Relaxed surfaces of Mo3Ge (Pm-3n)

Miller indices refer to the conventional cell with roughly a = 4.9 Å. A slab's termination, or an adsorbate's site, needn't be the most stable one. Unless it was free, the lattice is the bulk crystal's, which may come from another functional.

A (110) slab (6 Ge and 18 Mo atoms), relaxed in RPBE:
24
Lattice="4.9827 0 0 0 7.0466 0 0 0 25.1499" pbc="T T F"
Ge 0 0.056 7.398
Mo 2.491 0.622 8.214
Mo 0 2.702 8.281
Mo 1.22 5.319 9.158
Mo 3.763 5.319 9.158
Mo 2.491 2.622 9.719
Mo 0 0.971 9.936
Ge 2.491 0.036 10.848
Ge 0 3.528 10.849
Mo 2.491 4.379 11.666
Mo 0 6.152 11.713
Mo 1.246 1.764 12.575
Mo 3.737 1.764 12.575
Mo 2.491 6.152 13.437
Mo 0 4.379 13.484
Ge 0 0.036 14.302
Ge 2.491 3.528 14.301
Mo 2.491 0.971 15.214
Mo 0 2.622 15.431
Mo 1.271 5.319 15.992
Mo 3.711 5.319 15.992
Mo 0 0.622 16.936
Mo 2.491 2.702 16.868
Ge 2.491 0.056 17.752

A (110) slab with N added as an adsorbate (12 Ge, 36 Mo and 1 N atoms), relaxed in RPBE with the first 26 atoms held:
49
Lattice="4.9827 7.0466 0 -4.9827 7.0466 0 0 0 25.1499" pbc="T T F"
Ge 0 0.056 6.148
Ge 0 7.103 6.148
Mo 0 2.702 7.031
Mo -2.491 7.669 6.964
Mo 2.491 7.669 6.964
Mo 0 9.749 7.031
Mo -1.22 5.319 7.908
Mo 1.22 5.319 7.908
Mo -1.22 12.366 7.908
Mo 1.22 12.366 7.908
Mo -2.491 9.669 8.469
Mo 2.491 9.669 8.469
Mo 0 0.971 8.686
Mo 0 8.018 8.686
Ge 0 3.528 9.599
Ge -2.491 7.083 9.598
Ge 2.491 7.083 9.598
Ge 0 10.574 9.599
Mo -2.491 4.379 10.416
Mo 2.491 4.379 10.416
Mo 0 6.152 10.463
Mo 0 13.198 10.463
Mo -1.246 1.764 11.325
Mo 1.246 1.764 11.325
Mo -1.246 8.811 11.325
Mo 1.246 8.811 11.325
Mo 0 4.4 12.196
Mo -2.486 6.14 12.192
Mo 2.486 6.14 12.192
Mo 0 11.408 12.227
Ge 0 7.104 13.045
Ge -2.481 10.541 13.07
Ge 2.481 10.541 13.07
Ge 0 14.077 13.096
Mo 0 2.576 13.996
Mo -2.514 8.015 14.004
Mo 2.514 8.015 14.004
Mo 0 9.638 14.165
Mo -1.261 5.332 14.698
Mo 1.261 5.332 14.698
Mo -1.269 12.275 14.754
Mo 1.269 12.275 14.754
Mo 0 7.642 15.672
Mo -2.859 9.705 15.691
Mo 2.859 9.705 15.691
Mo 0 0.491 15.846
N 0 2.482 16.025
Ge -2.469 6.994 16.513
Ge 2.469 6.994 16.513

A (110) slab with N added as an adsorbate (12 Ge, 36 Mo and 1 N atoms), relaxed in RPBE with the first 26 atoms held:
49
Lattice="4.9827 7.0466 0 -4.9827 7.0466 0 0 0 25.1499" pbc="T T F"
Ge 0 0.056 6.148
Ge 0 7.103 6.148
Mo 0 2.702 7.031
Mo -2.491 7.669 6.964
Mo 2.491 7.669 6.964
Mo 0 9.749 7.031
Mo -1.22 5.319 7.908
Mo 1.22 5.319 7.908
Mo -1.22 12.366 7.908
Mo 1.22 12.366 7.908
Mo -2.491 9.669 8.469
Mo 2.491 9.669 8.469
Mo 0 0.971 8.686
Mo 0 8.018 8.686
Ge 0 3.528 9.599
Ge -2.491 7.083 9.598
Ge 2.491 7.083 9.598
Ge 0 10.574 9.599
Mo -2.491 4.379 10.416
Mo 2.491 4.379 10.416
Mo 0 6.152 10.463
Mo 0 13.198 10.463
Mo -1.246 1.764 11.325
Mo 1.246 1.764 11.325
Mo -1.246 8.811 11.325
Mo 1.246 8.811 11.325
Mo 0 4.388 12.217
Mo -2.468 6.145 12.2
Mo 2.468 6.145 12.2
Mo 0 11.427 12.238
Ge 0 -0.001 13.039
Ge -2.479 10.56 13.047
Ge 2.479 10.56 13.047
Ge 0 7.094 13.073
Mo -2.5 8.012 13.976
Mo 2.5 8.012 13.976
Mo 0 2.55 14.098
Mo 0 9.657 14.18
Mo -3.717 5.271 14.761
Mo -1.281 5.303 14.774
Mo 1.281 5.303 14.774
Mo 3.717 5.271 14.761
Mo 0 0.486 15.686
N 0 3.811 15.704
Mo 0 7.712 15.693
Mo -2.809 9.812 15.655
Mo 2.809 9.812 15.655
Ge -2.494 7.141 16.507
Ge 2.494 7.141 16.507

A (110) slab with O added as an adsorbate (12 Ge, 36 Mo and 1 O atoms), relaxed in RPBE with the first 26 atoms held:
49
Lattice="4.9827 7.0466 0 -4.9827 7.0466 0 0 0 25.1499" pbc="T T F"
Ge 0 0.056 6.148
Ge 0 7.103 6.148
Mo 0 2.702 7.031
Mo -2.491 7.669 6.964
Mo 2.491 7.669 6.964
Mo 0 9.749 7.031
Mo -1.22 5.319 7.908
Mo 1.22 5.319 7.908
Mo -1.22 12.366 7.908
Mo 1.22 12.366 7.908
Mo -2.491 9.669 8.469
Mo 2.491 9.669 8.469
Mo 0 0.971 8.686
Mo 0 8.018 8.686
Ge 0 3.528 9.599
Ge -2.491 7.083 9.598
Ge 2.491 7.083 9.598
Ge 0 10.574 9.599
Mo -2.491 4.379 10.416
Mo 2.491 4.379 10.416
Mo 0 6.152 10.463
Mo 0 13.198 10.463
Mo -1.246 1.764 11.325
Mo 1.246 1.764 11.325
Mo -1.246 8.811 11.325
Mo 1.246 8.811 11.325
Mo 2.491 6.146 12.214
Mo -2.491 6.155 12.17
Mo 0.016 4.39 12.26
Mo -0.016 11.436 12.26
Ge -0.014 0.036 13.036
Ge -2.491 3.528 13.024
Ge 0.014 7.082 13.036
Ge 2.491 3.524 13.072
Mo -2.491 7.936 13.908
Mo 2.491 8.011 13.991
Mo 0 2.612 14.177
Mo 0 9.659 14.177
Mo -3.706 5.327 14.727
Mo -1.277 5.327 14.727
Mo 1.245 5.359 14.84
Mo 3.738 5.359 14.84
Mo -2.491 9.726 15.625
Mo 2.491 9.853 15.575
Mo 0.017 0.604 15.675
Mo -0.017 7.65 15.675
O 2.491 4.508 16.308
Ge -2.491 7.14 16.516
Ge 2.491 7.39 16.6

A (110) slab with O added as an adsorbate (12 Ge, 36 Mo and 1 O atoms), relaxed in RPBE with the first 26 atoms held:
49
Lattice="4.9827 7.0466 0 -4.9827 7.0466 0 0 0 25.1499" pbc="T T F"
Ge 0 0.056 6.148
Ge 0 7.103 6.148
Mo 0 2.702 7.031
Mo -2.491 7.669 6.964
Mo 2.491 7.669 6.964
Mo 0 9.749 7.031
Mo -1.22 5.319 7.908
Mo 1.22 5.319 7.908
Mo -1.22 12.366 7.908
Mo 1.22 12.366 7.908
Mo -2.491 9.669 8.469
Mo 2.491 9.669 8.469
Mo 0 0.971 8.686
Mo 0 8.018 8.686
Ge 0 3.528 9.599
Ge -2.491 7.083 9.598
Ge 2.491 7.083 9.598
Ge 0 10.574 9.599
Mo -2.491 4.379 10.416
Mo 2.491 4.379 10.416
Mo 0 6.152 10.463
Mo 0 13.198 10.463
Mo -1.246 1.764 11.325
Mo 1.246 1.764 11.325
Mo -1.246 8.811 11.325
Mo 1.246 8.811 11.325
Mo -0.004 4.393 12.204
Mo -2.503 6.143 12.187
Mo 2.477 6.17 12.206
Mo 0.006 11.417 12.229
Ge -2.462 10.566 13.028
Ge -0.006 7.096 13.052
Ge 4.965 7.056 13.074
Ge 2.47 10.542 13.073
Mo -2.519 8.011 13.959
Mo 0.009 2.596 14.062
Mo 2.492 8.025 14.056
Mo -0.013 9.664 14.183
Mo 1.244 5.24 14.653
Mo -1.284 5.305 14.718
Mo 3.728 5.322 14.756
Mo 1.236 12.339 14.753
Mo -2.448 9.74 15.601
Mo -0.018 7.585 15.674
Mo -0.069 0.788 15.78
Mo 2.874 9.803 15.766
Ge 2.316 6.779 16.514
Ge -2.535 7.076 16.486
O -1.034 2.009 17.123

A (110) slab with O added as an adsorbate (12 Ge, 36 Mo and 1 O atoms), relaxed in RPBE with the first 26 atoms held:
49
Lattice="4.9827 7.0466 0 -4.9827 7.0466 0 0 0 25.1499" pbc="T T F"
Ge 0 0.056 6.148
Ge 0 7.103 6.148
Mo 0 2.702 7.031
Mo -2.491 7.669 6.964
Mo 2.491 7.669 6.964
Mo 0 9.749 7.031
Mo -1.22 5.319 7.908
Mo 1.22 5.319 7.908
Mo -1.22 12.366 7.908
Mo 1.22 12.366 7.908
Mo -2.491 9.669 8.469
Mo 2.491 9.669 8.469
Mo 0 0.971 8.686
Mo 0 8.018 8.686
Ge 0 3.528 9.599
Ge -2.491 7.083 9.598
Ge 2.491 7.083 9.598
Ge 0 10.574 9.599
Mo -2.491 4.379 10.416
Mo 2.491 4.379 10.416
Mo 0 6.152 10.463
Mo 0 13.198 10.463
Mo -1.246 1.764 11.325
Mo 1.246 1.764 11.325
Mo -1.246 8.811 11.325
Mo 1.246 8.811 11.325
Mo 0 4.375 12.239
Mo -2.479 6.149 12.18
Mo 2.479 6.149 12.18
Mo 0 11.436 12.234
Ge 0 0.037 13.042
Ge -2.489 3.522 13.044
Ge 2.489 3.522 13.044
Ge 0 7.068 13.065
Mo -2.492 8.007 13.959
Mo 2.492 8.007 13.959
Mo 0 2.608 14.232
Mo 0 9.666 14.171
Mo -3.71 5.316 14.738
Mo 3.71 5.316 14.738
Mo -1.319 5.323 14.756
Mo 1.319 5.323 14.756
Mo -2.401 9.733 15.632
Mo 2.401 9.733 15.632
Mo 0 0.525 15.698
Mo 0 7.74 15.696
O 0 4.021 15.775
Ge -2.483 7.109 16.509
Ge 2.483 7.109 16.509

A (110) slab with O added as an adsorbate (12 Ge, 36 Mo and 1 O atoms), relaxed in RPBE with the first 26 atoms held:
49
Lattice="4.9827 7.0466 0 -4.9827 7.0466 0 0 0 25.1499" pbc="T T F"
Ge 0 0.056 6.148
Ge 0 7.103 6.148
Mo 0 2.702 7.031
Mo -2.491 7.669 6.964
Mo 2.491 7.669 6.964
Mo 0 9.749 7.031
Mo -1.22 5.319 7.908
Mo 1.22 5.319 7.908
Mo -1.22 12.366 7.908
Mo 1.22 12.366 7.908
Mo -2.491 9.669 8.469
Mo 2.491 9.669 8.469
Mo 0 0.971 8.686
Mo 0 8.018 8.686
Ge 0 3.528 9.599
Ge -2.491 7.083 9.598
Ge 2.491 7.083 9.598
Ge 0 10.574 9.599
Mo -2.491 4.379 10.416
Mo 2.491 4.379 10.416
Mo 0 6.152 10.463
Mo 0 13.198 10.463
Mo -1.246 1.764 11.325
Mo 1.246 1.764 11.325
Mo -1.246 8.811 11.325
Mo 1.246 8.811 11.325
Mo -0.004 4.38 12.232
Mo 2.491 6.144 12.191
Mo -2.492 6.186 12.217
Mo 0.003 11.426 12.233
Ge -2.492 3.525 13.039
Ge -0.003 0.034 13.052
Ge 0.002 7.081 13.052
Ge -2.492 10.541 13.065
Mo -2.492 8.014 13.992
Mo 2.491 8.025 13.96
Mo -0.003 2.608 14.151
Mo 0 9.655 14.152
Mo -3.721 5.292 14.714
Mo -1.264 5.293 14.713
Mo 1.266 5.296 14.733
Mo 3.714 5.296 14.733
Mo 2.49 9.734 15.617
Mo 0.032 0.589 15.678
Mo -0.035 7.636 15.677
Mo -2.498 9.949 15.855
Ge -2.492 6.972 16.493
Ge 2.49 7.081 16.484
O -2.512 10.06 17.561
